Relaxed point defects in CuMg2AlTe4 (I-4)

Each is one defect in a periodic cell, named by the atoms that it adds and removes. Nearby atoms may have rearranged, and its site needn't be the most stable one. Unless it was free, the lattice is the bulk crystal's, which may come from another functional.

Al in place of one Mg atom (Al17Cu16Mg31Te64, charge +1), relaxed in r2SCAN+rVV10:
128
Lattice="0 -12.5042 -12.3128 -12.5042 0 -12.3128 12.5042 0 -12.3128" pbc="T T T"
Te -1.51 -10.849 -32.231
Al 0.001 -12.499 -30.786
Cu -3.108 -9.389 -30.777
Cu 3.097 -9.396 -30.798
Te 1.646 -10.992 -29.331
Te -4.548 -10.92 -29.281
Te -1.715 -7.806 -29.282
Al -3.123 -12.444 -27.707
Mg -0.03 -9.348 -27.707
Te 4.672 -11.091 -26.159
Te -7.8 -11.096 -26.14
Te -1.54 -11.078 -26.133
Te -4.699 -7.66 -26.137
Te 1.547 -7.662 -26.138
Te -1.551 -4.837 -26.137
Cu -0.001 -12.501 -24.618
Cu 6.244 -12.493 -24.633
Mg -3.13 -9.366 -24.615
Mg 3.12 -9.374 -24.62
Cu 0.009 -6.233 -24.613
Te -11.082 -10.959 -23.119
Te -4.843 -10.949 -23.114
Te 1.412 -10.949 -23.113
Te 7.67 -10.95 -23.111
Te -7.663 -7.805 -23.115
Te -1.406 -7.798 -23.111
Te 4.845 -7.805 -23.113
Te -4.839 -4.695 -23.114
Te 1.411 -4.659 -23.086
Te -1.42 -1.535 -23.116
Mg -3.137 -6.26 -21.553
Mg -9.351 -12.473 -21.548
Mg -3.123 -12.497 -21.547
Al -12.451 -9.376 -21.55
Al -6.248 -9.368 -21.549
Al -0.002 -9.379 -21.546
Al 6.253 -9.38 -21.544
Mg 3.123 -6.254 -21.547
Al -6.255 -3.132 -21.548
Al -0.054 -3.119 -21.542
Mg -3.15 -0.025 -21.54
Te -7.816 -10.785 -19.973
Te -1.573 -10.786 -19.981
Te 4.674 -10.781 -19.981
Te -10.927 -7.95 -19.976
Te -4.683 -7.963 -19.975
Te 1.578 -7.97 -19.984
Te 7.85 -7.979 -19.985
Te -7.822 -4.538 -19.976
Te -1.58 -4.545 -19.971
Te 4.653 -4.51 -19.983
Te -4.689 -1.715 -19.968
Te 1.514 -1.643 -19.918
Mg -6.228 -12.495 -18.473
Mg 0 -12.501 -18.471
Cu -3.124 -9.375 -18.475
Cu 3.125 -9.375 -18.463
Mg -6.255 -6.253 -18.458
Mg 0.005 -6.269 -18.471
Mg 6.251 -6.246 -18.482
Cu -3.106 -3.108 -18.472
Cu 3.111 -3.096 -18.457
Te -4.529 -10.925 -16.955
Te 1.715 -10.93 -16.958
Te -7.99 -7.851 -16.956
Te -1.716 -7.824 -16.958
Te 4.54 -7.816 -16.962
Te -10.785 -4.674 -16.958
Te -4.521 -4.656 -16.953
Te 1.72 -4.688 -16.969
Te 7.965 -4.68 -16.963
Te -7.973 -1.573 -16.954
Te 4.554 -1.57 -16.965
Te -1.646 -1.504 -17.02
Al -3.122 -12.503 -15.391
Al 3.123 -12.499 -15.391
Mg -6.246 -9.378 -15.393
Mg 0.004 -9.377 -15.395
Mg 6.241 -9.364 -15.384
Al -9.383 -6.252 -15.394
Al 3.134 -6.253 -15.387
Al -3.119 -6.248 -15.392
Al 9.371 -6.243 -15.387
Mg -6.259 -3.121 -15.392
Mg 0.034 -3.144 -15.396
Mg 6.264 -3.133 -15.383
Al 3.127 -0.048 -15.39
Te -4.667 -1.405 -13.855
Te -1.549 -11.09 -13.826
Te -4.698 -7.655 -13.827
Te 1.552 -7.66 -13.826
Te -7.806 -4.845 -13.827
Te -1.545 -4.83 -13.83
Te 4.701 -4.838 -13.824
Te -10.954 -1.409 -13.826
Te 1.543 -1.416 -13.819
Te 7.801 -1.402 -13.827
Cu 0.002 -12.5 -12.323
Mg -3.127 -9.382 -12.325
Mg 3.136 -9.371 -12.326
Cu -6.251 -6.25 -12.314
Cu -0.006 -6.259 -12.307
Cu 6.253 -6.25 -12.313
Mg -9.377 -3.119 -12.325
Mg -3.121 -3.123 -12.311
Mg 3.132 -3.132 -12.302
Mg 9.37 -3.125 -12.324
Cu -6.238 -0.006 -12.326
Te -1.41 -7.833 -10.783
Te -4.844 -4.693 -10.802
Te 1.406 -4.7 -10.8
Te -1.412 -1.55 -10.801
Te 4.844 -1.551 -10.8
Te -7.665 -1.549 -10.803
Mg -3.12 -6.242 -9.239
Mg 3.138 -6.238 -9.244
Al -6.251 -3.118 -9.233
Al 0.003 -3.12 -9.234
Mg 3.124 -0.001 -9.233
Te -1.578 -4.526 -7.673
Te -4.674 -1.714 -7.67
Te 1.573 -1.713 -7.668
Mg -0.003 -6.225 -6.161
Cu -3.126 -3.122 -6.152
Cu 3.126 -3.123 -6.163
Mg 6.23 0.001 -6.157
Te -1.715 -1.568 -4.646
Mg -0.004 -3.12 -3.082

One Cu vacancy (Al16Cu15Mg32Te64, charge -1), relaxed in r2SCAN+rVV10:
127
Lattice="0 -12.5042 -12.3128 -12.5042 0 -12.3128 12.5042 0 -12.3128" pbc="T T T"
Te -1.567 -10.782 -32.307
Mg 6.238 -12.502 -30.791
Cu 3.124 -9.374 -30.777
Te -4.533 -10.93 -29.271
Te 1.711 -10.936 -29.271
Te -1.716 -7.82 -29.27
Al 3.127 -12.502 -27.703
Mg -6.26 -9.387 -27.697
Mg 0.001 -9.375 -27.707
Al -3.115 -6.241 -27.693
Te -7.811 -11.096 -26.143
Te -1.555 -11.091 -26.137
Te 4.702 -11.093 -26.134
Te -4.698 -7.663 -26.139
Te 1.548 -7.659 -26.138
Te -1.554 -4.818 -26.136
Cu 6.269 -12.501 -24.621
Mg -9.414 -9.429 -24.579
Mg -3.132 -9.379 -24.62
Mg 3.125 -9.374 -24.632
Cu -0.005 -6.236 -24.628
Mg -3.093 -3.081 -24.578
Te -11.178 -10.982 -23.159
Te -1.327 -1.528 -23.161
Te -4.848 -10.953 -23.11
Te 1.412 -10.949 -23.112
Te 7.689 -10.95 -23.115
Te -7.668 -7.814 -23.121
Te -1.413 -7.805 -23.114
Te 4.841 -7.81 -23.111
Te -4.839 -4.695 -23.12
Te 1.409 -4.691 -23.109
Mg -9.446 -12.46 -21.588
Al -12.455 -9.39 -21.565
Al 6.264 -9.39 -21.556
Mg 3.117 -6.245 -21.556
Al -0.052 -3.117 -21.562
Mg -3.06 -0.043 -21.596
Mg -3.131 -12.503 -21.543
Al -6.265 -9.38 -21.543
Al -0.004 -9.378 -21.543
Mg -9.375 -6.258 -21.548
Mg -3.132 -6.249 -21.546
Al -6.241 -3.126 -21.544
Te -7.845 -10.795 -19.989
Te -1.573 -10.792 -19.977
Te 4.682 -10.789 -19.981
Te -4.685 -7.968 -19.983
Te 1.577 -7.972 -19.979
Te 7.823 -7.966 -19.983
Te -10.93 -7.947 -19.966
Te -1.577 -4.56 -19.963
Te -7.823 -4.538 -19.984
Te 4.678 -4.538 -19.983
Te -4.661 -1.707 -19.994
Te 1.564 -1.724 -19.992
Cu -3.131 -9.379 -18.469
Cu 3.124 -9.387 -18.458
Cu 9.386 -9.38 -18.482
Mg -6.254 -6.252 -18.469
Mg -0.004 -6.269 -18.458
Mg 6.25 -6.253 -18.471
Cu -3.128 -3.128 -18.466
Cu 3.116 -3.127 -18.479
Cu 9.377 -3.118 -18.457
Mg -6.24 -0.004 -18.48
Mg -0.002 0 -18.494
Te -4.558 -10.933 -16.967
Te -7.969 -7.818 -16.951
Te 4.538 -7.822 -16.955
Te -4.54 -4.684 -16.952
Te 1.714 -4.687 -16.955
Te 7.964 -4.684 -16.955
Te -7.951 -1.573 -16.97
Te -1.713 -1.569 -16.958
Te 4.531 -1.576 -16.958
Te 1.719 -10.94 -16.946
Te -1.71 -7.843 -16.941
Te -10.799 -4.663 -16.945
Al -3.114 -12.457 -15.368
Mg -6.249 -9.373 -15.389
Al -3.128 -6.263 -15.39
Al 3.112 -6.268 -15.379
Al -9.381 -6.239 -15.389
Mg -6.261 -3.13 -15.389
Mg -0.003 -3.13 -15.395
Mg 6.257 -3.12 -15.383
Al -9.396 -0.049 -15.372
Al -3.129 -0.003 -15.39
Mg -0.045 -9.447 -15.343
Mg -12.464 -3.062 -15.345
Te -1.519 -11.183 -13.774
Te -4.698 -7.663 -13.815
Te 1.551 -7.693 -13.824
Te -7.816 -4.833 -13.813
Te -1.551 -4.846 -13.826
Te 4.695 -4.844 -13.826
Te -4.705 -1.411 -13.821
Te 1.553 -1.414 -13.825
Te 7.808 -1.413 -13.829
Te -10.996 -1.318 -13.777
Mg -3.081 -9.414 -12.366
Mg -9.435 -3.083 -12.364
Cu 0.004 -6.272 -12.318
Cu 6.25 -6.254 -12.313
Cu -6.256 -6.248 -12.311
Mg -3.128 -3.131 -12.32
Mg 3.129 -3.127 -12.308
Cu -6.273 -0.006 -12.307
Cu -0.001 -0.001 -12.312
Te -1.412 -7.814 -10.798
Te -4.844 -4.693 -10.798
Te 1.41 -4.702 -10.803
Te -7.695 -1.553 -10.799
Te -1.416 -1.556 -10.8
Te 4.844 -1.553 -10.797
Mg -3.119 -6.259 -9.243
Al -6.268 -3.114 -9.243
Al 0.001 -3.129 -9.232
Mg 3.128 -0.002 -9.23
Te -1.58 -4.532 -7.667
Te -4.685 -1.716 -7.669
Te 1.568 -1.713 -7.666
Cu 3.127 -3.127 -6.159
Mg 0.001 -6.239 -6.149
Mg -0.004 -0.002 -6.133
Te -1.725 -1.566 -4.631

Mg in place of one Al atom (Al15Cu16Mg33Te64, charge -1), relaxed in r2SCAN+rVV10:
128
Lattice="0 -12.5042 -12.3128 -12.5042 0 -12.3128 12.5042 0 -12.3128" pbc="T T T"
Mg -0.001 -9.387 -33.857
Mg -3.118 -12.494 -33.84
Te -1.653 -10.853 -32.228
Cu -3.162 -9.403 -30.748
Te 1.716 -10.941 -29.278
Te -1.723 -7.823 -29.279
Te -4.572 -10.94 -29.227
Al 3.117 -12.502 -27.707
Mg -0.002 -9.38 -27.724
Mg 6.259 -9.389 -27.697
Al -3.122 -6.261 -27.706
Te -7.797 -11.101 -26.15
Te -1.553 -11.093 -26.139
Te 4.695 -11.098 -26.137
Te -4.702 -7.662 -26.134
Te 1.548 -7.665 -26.142
Te -1.561 -4.842 -26.136
Mg -9.386 -9.414 -24.619
Mg -3.133 -9.385 -24.628
Mg 3.126 -9.375 -24.632
Cu -0.003 -6.252 -24.627
Te -11.036 -11.029 -23.183
Te -4.847 -10.951 -23.11
Te 1.412 -10.95 -23.114
Te 7.665 -10.95 -23.12
Te -7.671 -7.807 -23.119
Te -1.416 -7.81 -23.114
Te 4.839 -7.809 -23.112
Te -4.844 -4.696 -23.114
Te 1.407 -4.695 -23.112
Te -1.415 -1.554 -23.122
Mg -9.39 -12.495 -21.574
Al -6.272 -9.379 -21.546
Al -0.001 -9.379 -21.545
Al 6.262 -9.381 -21.546
Mg -9.39 -6.263 -21.52
Mg -3.133 -6.252 -21.545
Mg 3.125 -6.248 -21.549
Al -6.253 -3.126 -21.541
Al -0.004 -3.113 -21.546
Te -7.834 -10.788 -19.975
Te -1.574 -10.793 -19.981
Te 4.677 -10.789 -19.98
Te -4.687 -7.968 -19.983
Te 1.572 -7.967 -19.978
Te 7.826 -7.973 -19.975
Te -7.823 -4.534 -19.986
Te -1.578 -4.535 -19.981
Te 4.679 -4.538 -19.98
Te -4.684 -1.718 -19.986
Te 1.57 -1.711 -19.978
Te -10.859 -7.91 -19.916
Cu -3.131 -9.379 -18.473
Cu 3.125 -9.38 -18.46
Mg -12.471 -6.261 -18.476
Mg -6.263 -6.254 -18.471
Mg 6.256 -6.258 -18.479
Mg -0.007 -6.25 -18.468
Cu -3.131 -3.121 -18.469
Cu 3.122 -3.125 -18.478
Cu 9.38 -3.135 -18.467
Mg -0.04 0.001 -18.477
Cu -9.351 -9.358 -18.434
Te -4.543 -10.941 -16.965
Te 1.708 -10.933 -16.95
Te -1.717 -7.827 -16.955
Te 4.538 -7.818 -16.958
Te -4.548 -4.679 -16.966
Te 1.717 -4.682 -16.96
Te 7.963 -4.685 -16.954
Te -7.962 -1.575 -16.968
Te 4.535 -1.574 -16.958
Te -7.939 -7.821 -16.919
Te -10.786 -4.672 -16.945
Te -1.722 -1.584 -16.937
Al -3.125 -12.499 -15.389
Mg -0.004 -9.378 -15.368
Mg 6.237 -9.373 -15.379
Al 3.118 -6.259 -15.386
Al -9.374 -6.246 -15.384
Al -3.135 -6.246 -15.398
Mg -6.254 -3.125 -15.39
Mg 0.006 -3.117 -15.399
Mg 6.25 -3.127 -15.392
Mg 12.494 -3.141 -15.403
Al -9.373 -0.008 -15.395
Al -3.136 -0.01 -15.38
Te -1.557 -4.814 -13.863
Te -10.951 -1.445 -13.866
Te -1.562 -11.1 -13.818
Te -4.718 -7.656 -13.845
Te 1.555 -7.658 -13.816
Te -7.807 -4.832 -13.815
Te 4.697 -4.84 -13.827
Te -4.704 -1.422 -13.811
Te 1.556 -1.415 -13.82
Te 7.802 -1.413 -13.828
Mg -3.129 -9.341 -12.314
Cu 6.246 -6.253 -12.311
Cu -6.254 -6.249 -12.311
Cu -0.024 -6.224 -12.342
Mg -9.383 -3.117 -12.31
Mg -3.127 -3.141 -12.31
Mg 3.12 -3.135 -12.304
Mg 9.377 -3.123 -12.31
Cu -12.489 -0.036 -12.349
Cu -6.26 -0.006 -12.307
Cu -0.003 -0.004 -12.314
Cu 6.252 0 -12.313
Te -1.473 -7.741 -10.867
Te -4.844 -4.7 -10.794
Te 1.409 -4.705 -10.805
Te -7.661 -1.562 -10.793
Te -1.413 -1.562 -10.799
Te 4.84 -1.557 -10.802
Mg -3.115 -6.271 -9.257
Al -6.251 -3.131 -9.238
Al -0.004 -3.146 -9.233
Mg -3.131 -0.006 -9.237
Mg 3.128 -0.005 -9.232
Te -1.576 -4.546 -7.661
Te -4.678 -1.721 -7.665
Te 1.569 -1.718 -7.671
Cu 3.125 -3.13 -6.163
Mg -6.262 -0.001 -6.171
Mg 0.002 -0.005 -6.154
Mg 6.258 0.001 -6.16
Te -1.72 -1.572 -4.646
